Relaxed surfaces of RbMo2O4 (P21/m)

Miller indices refer to the conventional cell with roughly a = 5.8 Å, b = 13.9 Å, c = 5.0 Å, beta = 90.2°. A slab's termination, or an adsorbate's site, needn't be the most stable one. Unless it was free, the lattice is the bulk crystal's, which may come from another functional.

A (010) slab (8 Mo, 16 O and 4 Rb atoms), relaxed in r2SCAN with the first 10 atoms held:
28
Lattice="4.9581 0 0 -0.0213 5.7894 0 0 0 29.7813" pbc="T T F"
O 2.033 0.728 12.434
O 2.041 3.623 12.486
O 4.55 2.186 12.845
O 4.451 5.069 12.79
Rb 2.787 2.162 14.891
Rb 1.183 5.06 14.891
O 4.55 2.186 16.937
O 4.451 5.069 16.991
O 2.033 0.728 17.348
O 2.041 3.623 17.295
Rb 2.608 3.666 8.263
O 0.464 0.722 10.04
O 0.404 3.608 9.988
O 2.891 2.169 10.372
O 2.9 5.062 10.433
Mo 1.001 5.044 11.347
Mo 1.023 2.186 11.36
Mo 3.928 0.762 11.481
Mo 3.914 3.591 11.493
Mo 3.932 0.764 18.283
Mo 3.911 3.589 18.306
Mo 1.024 2.196 18.421
Mo 1.001 5.035 18.433
O 2.901 5.061 19.347
O 2.891 2.171 19.412
O 0.438 0.723 19.759
O 0.431 3.609 19.775
Rb 2.582 0.664 21.513

A (011) slab (24 Mo, 48 O and 12 Rb atoms), relaxed in r2SCAN:
84
Lattice="5.7894 0 0 0.0182 14.7402 0 0 0 29.9903" pbc="T T F"
O 0.723 6.813 7.977
Rb 5.469 10.032 8.021
O 2.121 12.789 8.072
O 5.082 12.753 8.07
O 3.646 7.831 8.833
Mo 4.97 6.349 9.107
Mo 2.261 6.425 9.102
Rb 1.98 2.521 9.334
Mo 3.6 13.231 9.266
Mo 0.709 13.258 9.364
O 3.569 4.942 9.543
O 0.731 5.02 9.598
O 3.616 11.457 10.136
O 5.026 14.427 10.122
O 2.18 14.431 10.15
O 0.709 11.517 10.318
O 5.027 6.548 11.061
O 2.179 6.619 11.065
Rb 3.568 9.085 11.304
Mo 2.252 12.599 11.279
Mo 4.962 12.598 11.29
O 5.057 3.737 11.73
Mo 0.742 5.147 11.668
Mo 3.556 5.11 11.699
O 2.136 3.631 11.806
Rb 5.037 1.16 12.476
O 0.726 13.293 12.527
O 3.592 13.422 12.628
Rb 0.669 8.576 12.74
O 2.17 11.057 12.705
O 5.032 11.1 12.746
O 0.719 6.033 13.547
O 3.577 6.014 13.52
Mo 5.07 4.589 13.637
Mo 2.118 4.549 13.662
Mo 0.743 11.811 14.047
Mo 3.571 11.809 14.046
Rb 2.134 0.665 14.134
O 3.608 3.21 14.247
O 0.679 3.166 14.254
O 3.594 9.929 14.888
O 0.702 9.949 15.004
O 5.051 12.86 14.986
O 2.159 12.881 15.103
O 2.127 4.859 15.743
O 5.056 4.903 15.736
Rb 3.6 7.404 15.857
Mo 2.182 11.001 15.944
Mo 5.009 10.999 15.944
Mo 3.617 3.52 16.328
O 5.015 2.036 16.443
Mo 0.665 3.48 16.353
O 2.157 2.055 16.471
O 0.721 11.71 17.244
O 3.583 11.753 17.285
Rb 5.084 14.234 17.251
O 2.161 9.387 17.363
Rb 0.698 6.91 17.514
O 5.027 9.517 17.463
O 3.598 4.438 18.184
Mo 4.992 2.922 18.322
Mo 2.179 2.959 18.291
O 0.677 4.332 18.26
Mo 0.791 10.212 18.7
Mo 3.501 10.211 18.711
Rb 2.185 13.725 18.686
O 0.708 1.522 18.929
O 3.555 1.451 18.925
O 5.044 11.293 19.673
O 3.573 8.378 19.84
O 0.727 8.383 19.869
O 2.137 11.353 19.854
O 5.003 3.049 20.392
O 2.166 3.127 20.447
Mo 5.044 9.552 20.627
Rb 3.755 5.548 20.657
Mo 2.153 9.578 20.724
Mo 3.474 1.644 20.888
Mo 0.765 1.721 20.883
O 2.089 0.239 21.157
O 3.632 10.02 21.918
O 0.67 10.057 21.92
O 5.012 1.257 22.013
Rb 0.284 12.778 21.969

A (011) slab (24 Mo, 48 O and 12 Rb atoms), relaxed in r2SCAN:
84
Lattice="5.7894 0 0 0.0182 14.7402 0 0 0 30.1122" pbc="T T F"
O 0.673 13.065 7.915
O 3.582 11.583 7.969
Rb 3.565 8.846 8.177
O 2.107 6.542 8.844
O 5.06 6.537 8.842
Mo 4.957 12.545 9.002
Mo 2.209 12.57 8.989
O 2.171 3.888 9.391
O 5.018 3.908 9.375
Mo 0.709 5.27 9.514
Mo 3.589 5.349 9.468
Rb 5.019 1.272 9.961
O 0.712 13.317 10.311
O 3.574 13.352 10.291
Rb 0.657 8.597 10.401
O 2.151 11.13 10.384
O 5.03 11.182 10.456
O 3.577 6.191 11.256
Mo 2.228 4.585 11.424
Mo 4.94 4.605 11.422
O 0.697 6.022 11.363
Mo 0.738 11.863 11.785
Mo 3.538 11.851 11.814
Rb 2.068 0.683 11.886
O 3.612 3.109 11.93
O 0.676 3.276 11.937
O 0.715 9.968 12.683
O 3.573 9.987 12.651
O 5.035 12.887 12.738
O 2.137 12.917 12.878
O 2.173 4.834 13.487
O 4.99 4.913 13.488
Rb 3.568 7.457 13.595
Mo 2.13 11.03 13.696
Mo 5.05 11.013 13.651
Mo 0.651 3.507 14.052
Mo 3.633 3.457 14.081
O 5.057 2.007 14.169
O 2.125 2.059 14.183
Rb 0.689 6.906 15.036
O 0.68 11.695 15.029
O 3.604 11.684 15.009
O 5.055 9.447 15.083
O 2.13 9.457 15.104
Rb 5.046 14.236 15.076
O 3.591 4.343 15.93
O 0.659 4.395 15.944
Mo 2.083 2.944 16.031
Mo 5.066 2.895 16.06
Mo 3.604 10.111 16.416
Mo 0.684 10.129 16.462
Rb 2.167 13.685 16.517
O 0.727 1.488 16.624
O 3.543 1.567 16.625
O 3.597 8.225 17.234
O 0.7 8.255 17.375
O 5.02 11.173 17.429
O 2.161 11.155 17.461
O 5.041 3.126 18.175
O 2.104 3.292 18.182
Rb 3.648 5.719 18.226
Mo 2.197 9.291 18.298
Mo 4.997 9.279 18.328
O 5.02 0.38 18.749
Mo 0.777 1.796 18.69
Mo 3.488 1.817 18.689
O 2.139 0.211 18.856
O 0.704 9.96 19.656
O 3.583 10.012 19.728
Rb 5.078 12.545 19.711
O 2.161 7.79 19.821
O 5.023 7.825 19.802
Rb 0.697 5.129 20.151
Mo 2.127 1.053 20.644
Mo 5.008 1.132 20.598
O 0.699 2.494 20.737
O 3.545 2.514 20.721
Mo 0.778 8.597 21.111
Mo 3.526 8.572 21.123
O 0.675 14.605 21.27
O 3.628 14.599 21.268
Rb 2.169 12.296 21.936
O 2.152 9.559 22.143
O 5.062 8.077 22.197

A (010) slab (16 Mo, 32 O and 8 Rb atoms), relaxed in r2SCAN:
56
Lattice="5.7894 0 0 0.0365 9.916 0 0 0 29.7813" pbc="T T F"
Rb 0.761 2.279 8.282
Rb 3.73 7.276 8.292
O 0.741 4.453 10.046
O 3.601 4.52 10.014
O 3.647 9.4 10.044
O 0.733 9.523 9.96
O 2.147 6.995 10.346
O 2.198 2.013 10.429
O 5.033 2.036 10.388
O 5.117 6.956 10.461
Mo 5.035 3.938 11.341
Mo 2.12 8.87 11.332
Mo 2.202 3.891 11.385
Mo 5.157 8.845 11.354
Mo 0.706 1.019 11.475
Mo 3.646 0.976 11.481
Mo 0.816 5.956 11.503
Mo 3.58 5.983 11.505
O 0.711 2.904 12.434
O 3.62 7.879 12.41
O 3.656 2.877 12.472
O 0.781 7.831 12.522
O 2.168 0.416 12.791
O 5.079 0.445 12.815
O 5.086 5.433 12.785
O 2.202 5.297 12.883
Rb 2.195 2.133 14.879
Rb 5.082 3.718 14.874
Rb 2.214 7.091 14.902
Rb 5.1 8.676 14.907
O 2.184 0.339 16.899
O 5.068 0.475 16.996
O 2.186 5.374 16.99
O 5.098 5.403 16.966
O 0.763 2.873 17.26
O 3.674 7.835 17.309
O 0.73 7.862 17.347
O 3.601 2.921 17.372
Mo 0.797 0.998 18.278
Mo 3.562 1.025 18.276
Mo 3.664 5.934 18.301
Mo 0.724 5.977 18.306
Mo 2.101 3.912 18.449
Mo 5.138 3.887 18.428
Mo 2.221 8.849 18.396
Mo 5.053 8.896 18.44
O 5.098 1.998 19.32
O 2.128 2.037 19.436
O 2.216 6.971 19.352
O 5.051 6.994 19.393
O 3.629 4.442 19.738
O 0.76 9.411 19.736
O 0.715 4.565 19.821
O 3.619 9.478 19.768
Rb 3.712 2.318 21.489
Rb 0.78 7.237 21.499

A (001) slab (24 Mo, 48 O and 12 Rb atoms), relaxed in r2SCAN:
84
Lattice="5.7894 0 0 0 13.8813 0 0 0 29.974" pbc="T T F"
Rb 1.932 10.411 7.091
O 0.786 7.5 7.55
O 0.786 13.322 7.55
O 3.715 8.466 7.947
O 3.715 12.356 7.947
Mo 4.921 7.197 8.648
Mo 4.921 13.625 8.648
Rb 5.13 3.47 8.74
Mo 2.338 7.095 8.746
Mo 2.338 13.726 8.746
O 0.784 1.005 9.509
O 3.612 1.156 9.529
O 3.612 5.785 9.529
O 0.784 5.936 9.509
O 2.183 8.041 10.385
O 2.183 12.781 10.385
Rb 2.163 3.47 10.464
O 5.025 7.831 10.47
O 5.025 12.991 10.47
Rb 0.244 10.411 11.071
Mo 0.78 0.149 11.466
Mo 3.535 0.169 11.514
Mo 0.78 6.792 11.466
Mo 3.535 6.771 11.514
O 5.066 1.437 12.013
O 5.066 5.503 12.013
O 2.135 1.516 12.202
O 2.135 5.424 12.202
O 3.582 8.243 12.919
O 0.725 8.301 12.886
O 0.725 12.52 12.886
O 3.582 12.579 12.919
Mo 5.084 6.972 13.504
Mo 5.084 13.85 13.504
Mo 2.106 6.948 13.567
Mo 2.106 13.874 13.567
Rb 5.098 3.47 13.809
Rb 3.503 10.411 14.51
O 3.615 1.025 14.57
O 0.678 1.07 14.618
O 0.678 5.87 14.618
O 3.615 5.916 14.57
O 2.12 7.966 15.404
O 5.057 8.011 15.356
O 5.057 12.811 15.356
O 2.12 12.856 15.404
Rb 2.232 3.47 15.464
Rb 0.636 10.411 16.165
Mo 3.629 0.007 16.407
Mo 3.629 6.934 16.407
Mo 0.651 0.032 16.47
Mo 0.651 6.909 16.47
O 2.152 1.302 17.055
O 5.009 1.361 17.088
O 2.152 5.639 17.055
O 5.009 5.58 17.088
O 3.6 8.457 17.772
O 3.6 12.365 17.772
O 0.669 8.378 17.961
O 0.669 12.444 17.961
Mo 2.2 7.11 18.46
Mo 4.954 7.089 18.508
Mo 2.2 13.712 18.46
Mo 4.954 13.733 18.508
Rb 5.49 3.47 18.903
O 0.709 0.891 19.504
O 0.709 6.05 19.504
Rb 3.572 10.411 19.51
O 3.552 1.1 19.589
O 3.552 5.84 19.589
O 2.122 8.097 20.445
O 2.122 12.725 20.445
O 4.95 7.945 20.465
O 4.95 12.877 20.465
Mo 3.396 0.155 21.228
Mo 3.396 6.786 21.228
Rb 0.604 10.411 21.234
Mo 0.813 0.256 21.326
Mo 0.813 6.684 21.326
O 2.019 1.525 22.027
O 2.019 5.415 22.027
O 4.948 0.56 22.424
O 4.948 6.381 22.424
Rb 3.803 3.47 22.883

A (021) slab (24 Mo, 48 O and 12 Rb atoms), relaxed in r2SCAN with the first 39 atoms held:
84
Lattice="5.7894 0 0 0.0365 17.0593 0 0 0 29.6996" pbc="T T F"
O 2.169 1.839 12.025
O 5.053 1.935 11.984
O 2.156 4.827 12.126
O 5.051 4.774 12.111
Mo 0.746 3.304 12.303
Mo 3.579 3.32 12.304
Mo 0.764 11.949 12.386
Mo 3.597 11.943 12.37
O 3.602 9.904 12.676
O 0.719 9.896 12.779
Rb 3.619 7.214 12.922
Rb 2.17 15.377 13.435
O 5.071 12.694 13.577
O 2.187 12.687 13.681
Mo 2.192 10.648 13.987
Mo 5.025 10.642 13.971
Mo 2.174 2.211 14.053
Mo 5.007 2.228 14.053
O 3.597 0.704 14.231
O 0.702 0.758 14.246
Rb 0.716 6.288 14.218
O 3.584 3.692 14.332
O 0.7 3.597 14.372
O 2.156 8.74 14.922
O 5.051 8.772 14.967
O 0.721 10.936 15.424
O 3.615 10.968 15.469
O 5.071 16.112 16.019
O 5.032 1.892 16.145
O 2.187 16.016 16.059
O 2.138 1.945 16.161
Rb 5.056 13.421 16.173
Mo 0.728 0.422 16.338
Mo 3.561 0.438 16.338
Mo 0.746 9.067 16.42
Mo 3.579 9.061 16.405
O 3.584 7.022 16.71
O 0.7 7.015 16.814
Rb 3.601 4.332 16.956
Rb 3.654 2.845 7.523
O 2.196 5.039 7.883
O 5.041 5.044 7.879
O 2.141 7.738 8.166
O 5.089 7.738 8.167
Mo 0.722 6.323 8.426
Mo 3.617 6.431 8.414
Rb 3.612 10.264 8.544
O 3.617 13.014 8.643
O 0.72 14.474 9.116
Rb 0.986 0.895 9.831
Mo 2.264 13.604 9.956
Mo 4.987 13.569 9.952
O 3.594 3.531 10.132
Mo 2.251 5.106 10.061
Mo 4.974 5.094 10.061
O 0.73 3.677 10.183
Rb 0.718 9.219 10.232
O 0.714 6.489 10.404
O 3.617 6.678 10.362
O 2.187 11.729 10.827
O 5.067 11.741 10.873
O 0.749 13.8 11.426
O 3.627 13.836 11.483
Rb 5.022 16.182 12.339
O 5.05 9.806 17.614
O 2.169 9.794 17.701
Mo 2.172 7.771 18.011
Mo 5.02 7.77 17.982
Mo 2.18 16.281 18.011
Mo 5.052 16.333 18.012
O 3.638 14.938 18.286
O 0.715 14.955 18.293
O 0.701 0.59 18.466
O 3.568 0.625 18.457
Rb 2.17 12.415 18.475
Rb 0.671 3.248 18.622
O 5.038 5.847 18.959
O 2.156 5.883 19.14
O 0.659 8.036 19.448
O 3.639 8.039 19.5
Mo 0.629 6.347 20.463
Mo 3.694 6.322 20.461
O 5.061 5.442 21.43
O 2.159 6.62 21.566
